Relaxed structures from a DFT study of PCl3 adsorbed on bare W(110)

They can include metastable forms and reference structures, such as a clean host or a free molecule. Learned potentials proposed many of the starting structures, and made any amorphous part.

A slab (Cl3PW64), relaxed in r2SCAN+rVV10 with the first 32 atoms held:
68
Lattice="10.9511 0 0 -3.6504 10.3248 0 0 0 28" pbc="T T F"
W 0.913 1.291 5
W 3.65 1.291 5
W 6.388 1.291 5
W 9.126 1.291 5
W 0 3.872 5
W 2.738 3.872 5
W 5.476 3.872 5
W 8.213 3.872 5
W -0.913 6.453 5
W 1.825 6.453 5
W 4.563 6.453 5
W 7.301 6.453 5
W -1.825 9.034 5
W 0.913 9.034 5
W 3.65 9.034 5
W 6.388 9.034 5
W 0 0 7.235
W 2.738 0 7.235
W 5.476 0 7.235
W 8.213 0 7.235
W -0.913 2.581 7.235
W 1.825 2.581 7.235
W 4.563 2.581 7.235
W 7.301 2.581 7.235
W -1.825 5.162 7.235
W 0.913 5.162 7.235
W 3.65 5.162 7.235
W 6.388 5.162 7.235
W -2.738 7.744 7.235
W 0 7.744 7.235
W 2.738 7.744 7.235
W 5.476 7.744 7.235
W 0.903 1.29 9.476
W 3.631 1.281 9.465
W 6.38 1.296 9.481
W 9.12 1.294 9.476
W 0.011 3.866 9.481
W 2.75 3.863 9.488
W 5.478 3.894 9.465
W 8.217 3.869 9.472
W 1.835 6.445 9.481
W -0.91 6.452 9.474
W 4.56 6.462 9.476
W 7.306 6.454 9.482
W -1.824 9.03 9.482
W 0.916 9.031 9.472
W 3.645 9.039 9.477
W 6.388 9.035 9.486
W 8.205 0.006 11.645
W 10.011 2.571 11.634
W -1.821 5.159 11.639
W 0.9 5.171 11.616
W 6.416 5.174 11.613
W -2.736 7.742 11.648
W 0.006 7.741 11.639
W 2.738 7.773 11.634
W 5.481 7.757 11.63
W -0.914 10.295 11.613
W 7.289 10.316 11.63
W 1.781 2.566 11.708
W 4.587 2.565 11.662
W 7.315 2.574 11.654
W 3.65 5.207 11.709
W 1.836 10.315 11.654
P 4.008 2.974 13.814
Cl 1.858 2.53 14.277
Cl 3.706 5.15 14.278
Cl 4.768 2.437 15.664

A slab (Cl3PW64), relaxed in r2SCAN+rVV10 with the first 32 atoms held:
68
Lattice="10.9511 0 0 -3.6504 10.3248 0 0 0 28" pbc="T T F"
W 0.913 1.291 5
W 3.65 1.291 5
W 6.388 1.291 5
W 9.126 1.291 5
W 0 3.872 5
W 2.738 3.872 5
W 5.476 3.872 5
W 8.213 3.872 5
W -0.913 6.453 5
W 1.825 6.453 5
W 4.563 6.453 5
W 7.301 6.453 5
W -1.825 9.034 5
W 0.913 9.034 5
W 3.65 9.034 5
W 6.388 9.034 5
W 0 0 7.235
W 2.738 0 7.235
W 5.476 0 7.235
W 8.213 0 7.235
W -0.913 2.581 7.235
W 1.825 2.581 7.235
W 4.563 2.581 7.235
W 7.301 2.581 7.235
W -1.825 5.162 7.235
W 0.913 5.162 7.235
W 3.65 5.162 7.235
W 6.388 5.162 7.235
W -2.738 7.744 7.235
W 0 7.744 7.235
W 2.738 7.744 7.235
W 5.476 7.744 7.235
W 0.895 1.302 9.467
W 3.646 1.286 9.483
W 6.372 1.276 9.457
W 9.113 1.298 9.486
W -0.011 3.882 9.486
W 2.731 3.866 9.457
W 5.479 3.866 9.506
W 8.22 3.867 9.476
W 4.582 6.439 9.492
W -0.904 6.473 9.457
W 1.838 6.45 9.48
W 7.308 6.452 9.506
W -1.822 9.04 9.483
W 0.928 9.024 9.454
W 3.657 9.023 9.48
W 6.391 9.043 9.457
W 2.706 0.022 11.604
W 10.938 0.018 11.627
W 1.804 2.587 11.627
W 0.982 5.144 11.618
W 0.029 7.742 11.649
W 2.683 7.782 11.634
W 1.837 10.298 11.649
W 4.604 10.265 11.619
W 7.271 2.511 11.692
W 4.491 2.592 11.655
W 10.004 2.606 11.715
W 3.666 5.141 11.684
W 6.467 5.106 11.7
W -1.769 5.214 11.692
W 5.5 7.736 11.684
W 8.18 7.808 11.655
P 8.349 3.776 13.427
Cl 5.655 1.601 13.593
Cl 5.082 6.086 13.574
Cl -1.449 7.041 13.593

A slab (Cl3PW64), relaxed in r2SCAN+rVV10 with the first 32 atoms held:
68
Lattice="10.9511 0 0 -3.6504 10.3248 0 0 0 28" pbc="T T F"
W 0.913 1.291 5
W 3.65 1.291 5
W 6.388 1.291 5
W 9.126 1.291 5
W 0 3.872 5
W 2.738 3.872 5
W 5.476 3.872 5
W 8.213 3.872 5
W -0.913 6.453 5
W 1.825 6.453 5
W 4.563 6.453 5
W 7.301 6.453 5
W -1.825 9.034 5
W 0.913 9.034 5
W 3.65 9.034 5
W 6.388 9.034 5
W 0 0 7.235
W 2.738 0 7.235
W 5.476 0 7.235
W 8.213 0 7.235
W -0.913 2.581 7.235
W 1.825 2.581 7.235
W 4.563 2.581 7.235
W 7.301 2.581 7.235
W -1.825 5.162 7.235
W 0.913 5.162 7.235
W 3.65 5.162 7.235
W 6.388 5.162 7.235
W -2.738 7.744 7.235
W 0 7.744 7.235
W 2.738 7.744 7.235
W 5.476 7.744 7.235
W 5.463 3.852 9.442
W -1.814 9.054 9.441
W 0.903 1.311 9.494
W 3.647 1.294 9.466
W 6.395 1.276 9.476
W 9.119 1.286 9.482
W -0.003 3.881 9.491
W 2.726 3.868 9.482
W 8.217 3.863 9.493
W 4.571 6.445 9.51
W -0.911 6.463 9.477
W 1.832 6.46 9.477
W 7.3 6.454 9.475
W 0.921 9.036 9.471
W 3.672 9.01 9.489
W 6.401 9.035 9.48
W 2.739 0.001 11.62
W 5.47 0.001 11.619
W 4.562 2.595 11.616
W 7.255 2.586 11.646
W 0.856 5.188 11.642
W 0.023 7.726 11.624
W -3.613 10.297 11.617
W 1.871 2.543 11.673
W 10.022 2.59 11.718
W 3.683 5.144 11.657
W 6.377 5.069 11.651
W 9.075 5.223 11.684
W -2.697 7.804 11.656
W 2.692 7.782 11.651
W 4.606 10.296 11.657
W 5.536 7.747 11.759
P 7.354 6.405 13.375
Cl 8.482 1.651 13.586
Cl 0.628 3.523 13.58
Cl 3.857 6.851 13.586

A slab (Cl3PW64), relaxed in rev-vdW-DF2 with the first 32 atoms held:
68
Lattice="10.9873 0 0 -3.6624 10.3589 0 0 0 28.0924" pbc="T T F"
W 0.916 1.295 5.016
W 3.662 1.295 5.016
W 6.409 1.295 5.016
W 9.156 1.295 5.016
W 0 3.885 5.016
W 2.747 3.885 5.016
W 5.494 3.885 5.016
W 8.24 3.885 5.016
W -0.916 6.474 5.016
W 1.831 6.474 5.016
W 4.578 6.474 5.016
W 7.325 6.474 5.016
W -1.831 9.064 5.016
W 0.916 9.064 5.016
W 3.662 9.064 5.016
W 6.409 9.064 5.016
W 0 0 7.259
W 2.747 0 7.259
W 5.494 0 7.259
W 8.24 0 7.259
W -0.916 2.59 7.259
W 1.831 2.59 7.259
W 4.578 2.59 7.259
W 7.325 2.59 7.259
W -1.831 5.179 7.259
W 0.916 5.179 7.259
W 3.662 5.179 7.259
W 6.409 5.179 7.259
W -2.747 7.77 7.259
W 0 7.77 7.259
W 2.747 7.77 7.259
W 5.494 7.77 7.259
W 0.911 1.3 9.512
W 3.669 1.291 9.509
W 6.406 1.297 9.497
W 9.136 1.301 9.508
W 0.009 3.883 9.515
W 2.756 3.878 9.54
W 5.5 3.881 9.509
W 8.263 3.909 9.462
W -0.911 6.471 9.508
W 1.836 6.467 9.515
W 4.571 6.477 9.512
W 7.317 6.483 9.497
W 0.9 9.033 9.462
W -1.842 9.069 9.497
W 3.651 9.081 9.509
W 6.389 9.079 9.52
W 8.214 0.019 11.738
W 10.954 0.002 11.665
W 1.914 2.523 11.696
W -0.919 2.617 11.686
W 7.393 2.679 11.665
W 3.752 5.122 11.697
W 6.401 5.211 11.667
W 9.119 5.233 11.651
W -0.062 7.786 11.651
W 2.72 7.763 11.686
W 5.481 7.799 11.665
W 8.227 7.778 11.675
W 1.77 10.265 11.665
W -0.948 10.357 11.667
W 4.598 2.577 11.763
W 0.864 5.216 11.76
P 6.385 1.313 13.336
Cl 0.571 3.363 13.615
Cl 2.51 6.111 13.616
Cl 6.379 1.317 15.43

A slab (Cl3PW64), relaxed in vdW-DF2 with the first 32 atoms held:
68
Lattice="11.2424 0 0 -3.7475 10.5994 0 0 0 28.7448" pbc="T T F"
W 0.937 1.325 5.133
W 3.747 1.325 5.133
W 6.558 1.325 5.133
W 9.369 1.325 5.133
W 0 3.975 5.133
W 2.811 3.975 5.133
W 5.622 3.975 5.133
W 8.431 3.975 5.133
W -0.937 6.625 5.133
W 1.873 6.625 5.133
W 4.684 6.625 5.133
W 7.495 6.625 5.133
W -1.874 9.274 5.133
W 0.937 9.274 5.133
W 3.747 9.274 5.133
W 6.558 9.274 5.133
W 0 0 7.428
W 2.811 0 7.428
W 5.622 0 7.428
W 8.431 0 7.428
W -0.937 2.65 7.428
W 1.873 2.65 7.428
W 4.684 2.65 7.428
W 7.495 2.65 7.428
W -1.874 5.299 7.428
W 0.937 5.299 7.428
W 3.747 5.299 7.428
W 6.558 5.299 7.428
W -2.811 7.95 7.428
W 0 7.95 7.428
W 2.811 7.95 7.428
W 5.622 7.95 7.428
W 0.913 1.306 9.705
W 3.743 1.32 9.727
W 6.539 1.338 9.736
W 0.003 3.974 9.735
W 2.811 3.975 9.735
W 5.624 3.981 9.727
W 8.44 3.979 9.724
W -0.927 6.618 9.733
W 1.875 6.623 9.735
W 7.496 6.635 9.729
W 4.694 6.653 9.705
W -1.884 9.271 9.729
W 0.936 9.265 9.724
W 6.568 9.268 9.726
W 9.362 1.327 9.75
W 3.743 9.28 9.751
W 1.843 2.596 11.939
W -1.84 5.282 11.941
W 3.787 5.344 11.941
W 6.571 5.288 11.922
W 0.029 7.923 11.941
W 8.408 7.966 11.95
W -0.922 10.591 11.922
W 4.721 10.574 11.894
W 5.552 0.046 11.971
W 4.631 2.689 12
W 7.429 2.7 11.971
W 10.271 2.685 11.989
W 0.939 5.298 11.998
W 5.645 7.917 11.989
W 2.766 7.971 11.989
W -3.709 10.588 11.989
P 2.794 3.987 13.707
Cl 7.16 0.9 13.95
Cl 10.735 1.352 14.159
Cl 4.174 7.979 14.16

A slab (Cl3PW64), relaxed in rev-vdW-DF2 with the first 32 atoms held:
68
Lattice="10.9873 0 0 -3.6624 10.3589 0 0 0 28.0924" pbc="T T F"
W 0.916 1.295 5.016
W 3.662 1.295 5.016
W 6.409 1.295 5.016
W 9.156 1.295 5.016
W 0 3.885 5.016
W 2.747 3.885 5.016
W 5.494 3.885 5.016
W 8.24 3.885 5.016
W -0.916 6.474 5.016
W 1.831 6.474 5.016
W 4.578 6.474 5.016
W 7.325 6.474 5.016
W -1.831 9.064 5.016
W 0.916 9.064 5.016
W 3.662 9.064 5.016
W 6.409 9.064 5.016
W 0 0 7.259
W 2.747 0 7.259
W 5.494 0 7.259
W 8.24 0 7.259
W -0.916 2.59 7.259
W 1.831 2.59 7.259
W 4.578 2.59 7.259
W 7.325 2.59 7.259
W -1.831 5.179 7.259
W 0.916 5.179 7.259
W 3.662 5.179 7.259
W 6.409 5.179 7.259
W -2.747 7.77 7.259
W 0 7.77 7.259
W 2.747 7.77 7.259
W 5.494 7.77 7.259
W 0.905 1.316 9.521
W 3.658 1.298 9.494
W 6.417 1.281 9.504
W 9.148 1.291 9.509
W -0.003 3.893 9.518
W 2.735 3.881 9.509
W 5.481 3.864 9.467
W 8.244 3.875 9.52
W -0.915 6.485 9.504
W 1.837 6.481 9.505
W 4.587 6.466 9.536
W 7.323 6.477 9.501
W 3.685 9.039 9.517
W -1.819 9.085 9.467
W 0.924 9.066 9.5
W 6.422 9.065 9.507
W -3.626 10.331 11.649
W 2.747 0 11.654
W 1.883 2.547 11.702
W 4.577 2.601 11.651
W 7.272 2.599 11.677
W 10.054 2.601 11.742
W 6.397 5.086 11.681
W 0.856 5.205 11.675
W 3.698 5.16 11.686
W 9.108 5.238 11.712
W -2.705 7.833 11.687
W 0.02 7.752 11.659
W 2.696 7.81 11.682
W 4.626 10.328 11.691
W 1.825 10.357 11.652
W 5.551 7.772 11.787
P 7.376 6.431 13.419
Cl 8.494 1.667 13.628
Cl 0.651 3.522 13.623
Cl 3.864 6.873 13.627

A slab (Cl3PW64), relaxed in vdW-DF2 with the first 32 atoms held:
68
Lattice="11.2424 0 0 -3.7475 10.5994 0 0 0 28.7448" pbc="T T F"
W 0.937 1.325 5.133
W 3.747 1.325 5.133
W 6.558 1.325 5.133
W 9.369 1.325 5.133
W 0 3.975 5.133
W 2.811 3.975 5.133
W 5.622 3.975 5.133
W 8.431 3.975 5.133
W -0.937 6.625 5.133
W 1.873 6.625 5.133
W 4.684 6.625 5.133
W 7.495 6.625 5.133
W -1.874 9.274 5.133
W 0.937 9.274 5.133
W 3.747 9.274 5.133
W 6.558 9.274 5.133
W 0 0 7.428
W 2.811 0 7.428
W 5.622 0 7.428
W 8.431 0 7.428
W -0.937 2.65 7.428
W 1.873 2.65 7.428
W 4.684 2.65 7.428
W 7.495 2.65 7.428
W -1.874 5.299 7.428
W 0.937 5.299 7.428
W 3.747 5.299 7.428
W 6.558 5.299 7.428
W -2.811 7.95 7.428
W 0 7.95 7.428
W 2.811 7.95 7.428
W 5.622 7.95 7.428
W 0.928 1.342 9.741
W 3.743 1.328 9.717
W 6.566 1.314 9.733
W 9.36 1.328 9.74
W 2.797 3.97 9.741
W 5.603 3.955 9.687
W 8.425 3.971 9.746
W -0.94 6.639 9.725
W 1.88 6.629 9.743
W 7.495 6.621 9.715
W -1.859 9.296 9.69
W 0.959 9.271 9.732
W 3.762 9.261 9.735
W 6.566 9.273 9.737
W -0.007 3.985 9.754
W 4.686 6.616 9.755
W 2.81 0.006 11.931
W 4.671 2.654 11.922
W 0.835 5.329 11.946
W 0.014 7.935 11.931
W -3.703 10.588 11.922
W 1.864 10.574 11.927
W 1.925 2.593 11.985
W 10.277 2.647 11.998
W 7.419 2.672 11.954
W 6.519 5.233 11.965
W 3.797 5.271 11.966
W 9.32 5.364 11.975
W -2.752 8.023 11.974
W 2.79 7.968 12.004
W 5.684 8.002 11.976
W 4.737 10.557 11.966
P 7.48 6.628 13.717
Cl 8.622 1.736 14.016
Cl 0.734 3.602 14.01
Cl 3.318 6.601 14.139
